Computed properties of ZrV3P2 (I4mm)

This crystal was modelled from HfTi3P2 (I4mm; itself a constructed crystal) by replacing Ti by V, then replacing Hf by Zr.

How was it computed?
r2SCAN: meta-GGA DFT (our DFT code), gave the structure
HSE06: hybrid DFT (our DFT code), relaxed for itself
PBEsol: plane-wave DFT (our DFT code), relaxed for itself
PET-OMat-S: machine-learned potential, relaxed for itself

Computing times, on virtual CPUs of a shared AMD EPYC server
Method | k-points | One run
r2SCAN (our DFT code) | 10×10×10 | 47 s on 1 CPU
PBEsol (our DFT code) | 10×10×10 | 37 s on 1 CPU
r2SCAN+SOC (VASP) | 10×10×10 | not given
LAK (VASP) | 10×10×10 | not given
MS-B86bl (VASP) | 10×10×10 | not given
HSE06 (our DFT code) | 8×8×8 | 56 s on 4 CPUs
HSE12s (our DFT code) | 8×8×8 | 61 s on 4 CPUs
PET-OMat-S | n/a | under 1 s on 1 CPU
PBEsol+DMFT (w2dynamics) | 12×12×12 | not given
One run is the wall time to compute the 6-atom cell from scratch, at fixed geometry with those k-points, plus any analysis of its bands, orbitals and charges, which differs between methods. DMFT's k-points and times are for primitive cells, which can have fewer atoms, and one run covers its bands and all the iterations of its loop.

The formation energy's elemental references include orthorhombic P. HSE06 tends to make a metal's bands too wide and its moments too large, so a GGA is often nearer to measurement. The density of states is a broadened average over interpolated bands, and can be 20% or more from the value at the Fermi level itself.

Where are the atoms?
The crystal is tetragonal (I4mm). Its primitive cell in fractional coordinates:
a, b, c = 3.569, 3.569, 7.144 Å; α, β, γ = 104.47°, 75.53°, 90°
P 0.5528 0.4472 0.8944
P 0.8136 0.1864 0.3729
V 0.3515 0.6485 0.297
V 0.6855 0.8145 0.629
V 0.1855 0.3145 0.629
Zr 0.0036 0.9964 0.9929

What does the calculation predict?
Property | r2SCAN | HSE06 | PBEsol | PET-OMat-S
Formation energy (eV/atom) | −0.949 | −1.048 | −0.935 | −0.880
Volume per atom (Å³) | 14.19 | 13.96 | 13.85 | 14.23
Bulk modulus (GPa) | n/a | 198 | 194 | 176
Density of states at E_F (states/eV per atom) | 0.75 | 0.48 | 0.83 | n/a
Shear modulus (GPa) | n/a | 82 | 66 | 83
Highest phonon at Γ (cm⁻¹) | 423 | 443 | 423 | 415

It has no band gap in r2SCAN, and the states at the Fermi level are mainly V d. It has none in HSE06 or HSE12s either. Dynamical mean-field theory (PBEsol+DMFT in w2dynamics; U = 4.9 eV and J = 0.64 eV on V d; a static U of 2 eV on P p) describes the paramagnet at 600 K. Such results depend on U and J, and some true Mott insulators stay metals. The paramagnet is a Fermi liquid. It has a mass enhancement of 1.3 and no large unscreened d moment.

What is known of its stability?
At 0 K, r2SCAN finds no imaginary vibration at the zone centre.